Relaxed structures: Amm2 BaTiO3(010) on P63/mmc InGaO3(11-20)

3 cells of BaTiO3(010) on 1 of InGaO3(11-20), with [001] along [1-100]; the film is strained by +1.2% and +0.9% in the plane and +0.0% along its normal. The learned potential PET-MAD placed the film on the substrate, for up to three pairs of terminations. DFT then relaxed up to 6 Å on each side of the interface, with the rest of the substrate held and the rest of the film rigid, and the same atoms of each slab alone.

The interface (21 Ba, 22 Ga, 22 In, 129 O and 21 Ti atoms), relaxed in r2SCAN+rVV10:
215
Lattice="5.753 0 0 0 12.0271 0 0 0 51.2" pbc="T T F"
O 3.847 4.84 6.833
O 1.907 10.853 6.837
O 4.141 1.071 6.882
O 0.245 3.335 6.94
O 1.613 7.084 6.881
O 5.511 9.346 6.939
In 0.028 5.654 7.038
In 5.726 11.667 7.038
Ga 4.187 2.96 7.114
Ga 1.568 8.974 7.114
In 2.872 0.064 8.457
O 0.965 1.006 8.478
In 2.881 6.08 8.456
O 4.788 7.021 8.477
O 2.98 2.9 8.582
Ga 1.085 2.981 8.569
O 2.774 8.911 8.582
Ga 4.669 8.995 8.568
O 1.109 4.961 8.743
O 4.646 10.973 8.742
In 5.741 0.053 10.249
O 0.05 2.939 10.203
O 3.876 4.973 10.198
In 0.012 6.068 10.248
O 5.703 8.95 10.203
O 1.877 10.986 10.198
O 3.823 1.057 10.253
Ga 3.882 3.018 10.264
O 1.93 7.071 10.252
Ga 1.872 9.032 10.264
In 2.877 0 11.886
O 0.959 1.052 11.886
Ga 0.959 3.007 11.886
O 2.877 3.007 11.886
O 0.959 4.962 11.886
In 2.877 6.014 11.886
O 4.794 7.065 11.886
O 2.877 9.02 11.886
Ga 4.794 9.02 11.886
O 4.794 10.976 11.886
In 0 0 13.546
O 3.835 1.052 13.546
O 0 3.007 13.546
Ga 3.835 3.007 13.546
O 3.835 4.962 13.546
In 0 6.014 13.546
O 1.918 7.065 13.546
O 0 9.02 13.546
Ga 1.918 9.02 13.546
O 1.918 10.976 13.546
In 2.877 0 15.207
O 0.959 1.052 15.207
Ga 0.959 3.007 15.207
O 2.877 3.007 15.207
O 0.959 4.962 15.207
In 2.877 6.014 15.207
O 4.794 7.065 15.207
O 2.877 9.02 15.207
Ga 4.794 9.02 15.207
O 4.794 10.976 15.207
In 0 0 16.868
O 3.835 1.052 16.868
O 0 3.007 16.868
Ga 3.835 3.007 16.868
O 3.835 4.962 16.868
In 0 6.014 16.868
O 1.918 7.065 16.868
O 0 9.02 16.868
Ga 1.918 9.02 16.868
O 1.918 10.976 16.868
In 2.877 0 18.529
O 0.959 1.052 18.529
Ga 0.959 3.007 18.529
O 2.877 3.007 18.529
O 0.959 4.962 18.529
In 2.877 6.014 18.529
O 4.794 7.065 18.529
O 2.877 9.02 18.529
Ga 4.794 9.02 18.529
O 4.794 10.976 18.529
O 3.91 1.102 20.066
Ga 3.897 3.033 20.135
O 0.089 3.007 20.247
O 3.895 4.954 20.172
In 0.036 6.091 20.213
O 1.977 7.077 20.193
Ga 1.88 9.033 20.243
O 5.725 8.98 20.172
O 1.919 10.981 20.225
In 5.751 11.985 20.169
O 4.509 10.951 21.608
In 2.9 0.27 21.777
O 2.909 2.843 21.757
Ga 4.621 8.963 21.786
Ga 1.064 3.022 21.859
O 1.072 5.122 21.918
In 2.975 6.008 21.853
O 4.79 7.046 21.878
O 0.908 0.87 21.994
O 2.677 8.893 22.042
O 5.675 9.383 23.181
O 3.971 1.041 23.403
Ga 4.118 2.926 23.396
O 0.229 3.211 23.448
O 3.76 4.822 23.408
In 5.625 11.587 23.382
In 5.748 5.564 23.704
Ga 1.604 9.017 23.656
O 1.707 10.743 24.541
O 1.787 7.437 24.624
O 4.896 7.026 24.973
O 4.738 11.036 25.169
O 4.197 2.995 25.295
O 0.551 4.828 25.781
Ba 3.149 0.86 26.053
O 0.485 1.105 26.141
Ba 3.207 5.242 26.092
Ti 0.05 3.003 26.187
Ba 3.388 9.071 26.23
Ti 0.395 7.293 26.251
O 0.455 9.106 26.433
Ti 0.337 11.084 26.352
O 2.026 3.076 27.609
O 1.958 7.037 27.616
O 4.863 7.022 27.637
O 1.996 11.067 27.649
O 4.918 3.106 27.742
O 4.888 11.113 27.747
O 3.38 1.014 29.044
Ti 3.2 3.163 28.99
O 3.383 5.053 29.047
Ti 3.255 7.126 29.045
O 3.398 9.008 29.019
Ba 0.447 1.125 29.082
Ba 0.438 5.104 29.055
Ba 0.455 9.098 29.13
Ti 3.255 11.19 29.073
O 1.979 3.058 30.417
O 1.986 7.066 30.427
O 1.982 11.068 30.442
O 4.871 3.055 30.529
O 4.856 7.066 30.509
O 4.842 11.073 30.522
O 0.525 1.011 31.89
Ba 3.32 1.095 31.889
Ti 0.362 3.159 31.89
O 0.525 5.02 31.89
Ba 3.32 5.104 31.889
Ti 0.362 7.168 31.89
O 0.525 9.029 31.89
Ba 3.32 9.113 31.889
Ti 0.362 11.177 31.89
O 1.999 3.044 33.329
O 4.876 3.044 33.285
O 1.999 7.053 33.329
O 4.876 7.053 33.285
O 1.999 11.062 33.329
O 4.876 11.062 33.285
O 3.402 1.011 34.724
Ba 0.444 1.095 34.722
Ti 3.239 3.159 34.723
O 3.402 5.02 34.724
Ba 0.444 5.104 34.722
Ti 3.239 7.168 34.723
O 3.402 9.029 34.724
Ba 0.444 9.113 34.722
Ti 3.239 11.177 34.723
O 2 3.044 36.118
O 2 7.053 36.118
O 2 11.062 36.118
O 4.876 3.044 36.162
O 4.876 7.053 36.162
O 4.876 11.062 36.162
O 0.525 1.011 37.557
Ba 3.32 1.095 37.555
Ti 0.362 3.159 37.556
O 0.525 5.02 37.557
Ba 3.32 5.104 37.555
Ti 0.362 7.168 37.556
O 0.525 9.029 37.557
Ba 3.32 9.113 37.555
Ti 0.362 11.177 37.556
O 1.999 3.044 38.995
O 4.876 3.044 38.951
O 1.999 7.053 38.995
O 4.876 7.053 38.951
O 1.999 11.062 38.995
O 4.876 11.062 38.951
O 3.395 1.01 40.405
Ba 0.466 1.086 40.351
Ti 3.239 3.147 40.411
O 3.395 5.019 40.405
Ba 0.466 5.095 40.351
Ti 3.239 7.155 40.411
O 3.395 9.028 40.405
Ba 0.466 9.104 40.351
Ti 3.239 11.165 40.411
O 4.865 3.052 41.71
O 4.865 7.061 41.71
O 4.865 11.07 41.71
O 2.076 3.048 41.861
O 2.076 7.057 41.861
O 2.076 11.066 41.861
Ti 0.231 3.089 43.127
Ti 0.231 7.098 43.127
Ti 0.231 11.107 43.127
O 0.622 1.04 43.2
O 0.622 5.049 43.2
O 0.622 9.058 43.2
Ba 3.336 1.072 43.325
Ba 3.336 5.081 43.325
Ba 3.336 9.09 43.325
O 4.778 3.057 44.368
O 4.778 7.066 44.368
O 4.778 11.075 44.368

The strained slab of Amm2 BaTiO3(010) alone (21 Ba, 63 O and 21 Ti atoms), relaxed in r2SCAN+rVV10:
105
Lattice="5.753 0 0 0 12.0271 0 0 0 33.6" pbc="T T F"
O 4.795 3.071 7.169
O 4.793 7.08 7.17
O 4.793 11.089 7.17
Ba 3.392 1.079 8.221
Ba 3.392 5.088 8.222
Ba 3.392 9.097 8.22
O 0.655 1.055 8.326
O 0.655 5.065 8.327
O 0.655 9.073 8.325
Ti 0.272 3.088 8.389
Ti 0.271 7.097 8.389
Ti 0.272 11.106 8.389
O 2.123 3.062 9.656
O 2.123 7.071 9.656
O 2.123 11.079 9.656
O 4.919 3.061 9.819
O 4.919 7.071 9.82
O 4.919 11.08 9.82
O 3.442 1.023 11.113
Ti 3.277 3.15 11.112
O 3.443 5.033 11.113
Ti 3.277 7.159 11.111
O 3.443 9.042 11.114
Ti 3.277 11.168 11.112
Ba 0.506 1.091 11.167
Ba 0.506 5.1 11.167
Ba 0.506 9.109 11.168
O 2.016 3.056 12.493
O 2.015 7.065 12.493
O 2.015 11.074 12.493
O 4.904 3.058 12.602
O 4.904 7.067 12.602
O 4.904 11.076 12.602
O 0.57 1.012 13.969
Ba 3.365 1.095 13.967
Ti 0.407 3.16 13.968
O 0.57 5.021 13.969
Ba 3.365 5.104 13.967
Ti 0.407 7.169 13.968
O 0.57 9.03 13.969
Ba 3.365 9.113 13.967
Ti 0.407 11.178 13.968
O 2.044 3.045 15.407
O 4.921 3.045 15.363
O 2.044 7.054 15.407
O 4.921 7.054 15.363
O 2.044 11.063 15.407
O 4.921 11.063 15.363
O 3.446 1.012 16.802
Ba 0.488 1.095 16.8
Ti 3.283 3.16 16.802
O 3.446 5.021 16.802
Ba 0.488 5.104 16.8
Ti 3.283 7.169 16.802
O 3.446 9.03 16.802
Ba 0.488 9.113 16.8
Ti 3.283 11.178 16.802
O 2.044 3.045 18.196
O 4.92 3.045 18.24
O 2.044 7.054 18.196
O 4.92 7.054 18.24
O 2.044 11.063 18.196
O 4.92 11.063 18.24
O 0.57 1.012 19.635
Ba 3.365 1.095 19.634
Ti 0.407 3.16 19.635
O 0.57 5.021 19.635
Ba 3.365 5.104 19.634
Ti 0.407 7.169 19.635
O 0.57 9.03 19.635
Ba 3.365 9.113 19.634
Ti 0.407 11.178 19.635
O 4.921 3.045 21.029
O 4.921 7.054 21.029
O 4.921 11.063 21.029
O 2.044 3.045 21.073
O 2.044 7.054 21.073
O 2.044 11.063 21.073
Ba 0.51 1.087 22.43
Ba 0.51 5.096 22.43
Ba 0.51 9.105 22.43
O 3.439 1.01 22.483
Ti 3.284 3.147 22.489
O 3.439 5.019 22.483
Ti 3.284 7.156 22.489
O 3.439 9.029 22.483
Ti 3.284 11.165 22.489
O 4.909 3.053 23.788
O 4.909 7.062 23.788
O 4.909 11.071 23.788
O 2.12 3.049 23.939
O 2.12 7.058 23.939
O 2.12 11.067 23.939
Ti 0.276 3.09 25.205
Ti 0.276 7.098 25.205
Ti 0.276 11.108 25.205
O 0.666 1.04 25.278
O 0.666 5.049 25.278
O 0.666 9.058 25.278
Ba 3.381 1.072 25.403
Ba 3.381 5.081 25.403
Ba 3.381 9.09 25.403
O 4.823 3.058 26.446
O 4.823 7.067 26.446
O 4.823 11.076 26.446
